Relaxed crystal structures

MnAl6Si2 (P-62m), relaxed in r2SCAN:
{"group": "P-62m", "cell": {"a": 6.745, "c": 3.52}, "sites": [["Mn", "1a", 0, 0, 0], ["Al", "3f", 0.3744, 0, 0], ["Al", "3g", 0.7429, 0, 0.5], ["Si", "2d", "1/3", "2/3", 0.5]]}

Gd2MnAl4Si2 (I4/mmm), relaxed in r2SCAN:
{"group": "I4/mmm", "cell": {"a": 4.114, "c": 19.94}, "sites": [["Gd", "4e", 0, 0, 0.1872], ["Mn", "2a", 0, 0, 0], ["Al", "8g", 0, 0.5, 0.0699], ["Si", "4e", 0, 0, 0.339]]}

Pu2BeSi3 (Fmmm), relaxed in r2SCAN:
{"group": "Fmmm", "cell": {"a": 7.848, "b": 8.308, "c": 13.59}, "sites": [["Pu", "8f", 0.25, 0.25, 0.25], ["Pu", "8h", 0, 0.2451, 0], ["Be", "8i", 0, 0, 0.3335], ["Si", "8i", 0, 0, 0.1722], ["Si", "16n", 0.2396, 0, 0.4138]]}

Gd2BeSi3 (Fmmm), relaxed in r2SCAN:
{"group": "Fmmm", "cell": {"a": 7.852, "b": 8.234, "c": 13.606}, "sites": [["Gd", "8f", 0.25, 0.25, 0.25], ["Gd", "8h", 0, 0.2461, 0], ["Be", "8i", 0, 0, 0.3335], ["Si", "8i", 0, 0, 0.1722], ["Si", "16n", 0.2393, 0, 0.414]]}

Eu2CoAl4Si2 (I4/mmm), relaxed in r2SCAN:
{"group": "I4/mmm", "cell": {"a": 4.128, "c": 20.08}, "sites": [["Eu", "4e", 0, 0, 0.1859], ["Co", "2a", 0, 0, 0], ["Al", "8g", 0, 0.5, 0.0647], ["Si", "4e", 0, 0, 0.3501]]}

Pu2Al3Si4 (Cmce), relaxed in r2SCAN:
{"group": "Cmce", "cell": {"a": 5.756, "b": 14.662, "c": 7.682}, "sites": [["Pu", "8f", 0, 0.1101, 0.4213], ["Al", "4a", 0, 0, 0], ["Al", "8e", 0.25, 0.2803, 0.25], ["Si", "8e", 0.25, 0.4492, 0.25], ["Si", "8f", 0, 0.1836, 0.049]]}

Gd2Al3Si4 (Cmce), relaxed in r2SCAN:
{"group": "Cmce", "cell": {"a": 5.821, "b": 14.703, "c": 7.721}, "sites": [["Gd", "8f", 0, 0.1134, 0.4176], ["Al", "4a", 0, 0, 0], ["Al", "8e", 0.25, 0.2832, 0.25], ["Si", "8e", 0.25, 0.452, 0.25], ["Si", "8f", 0, 0.186, 0.0503]]}
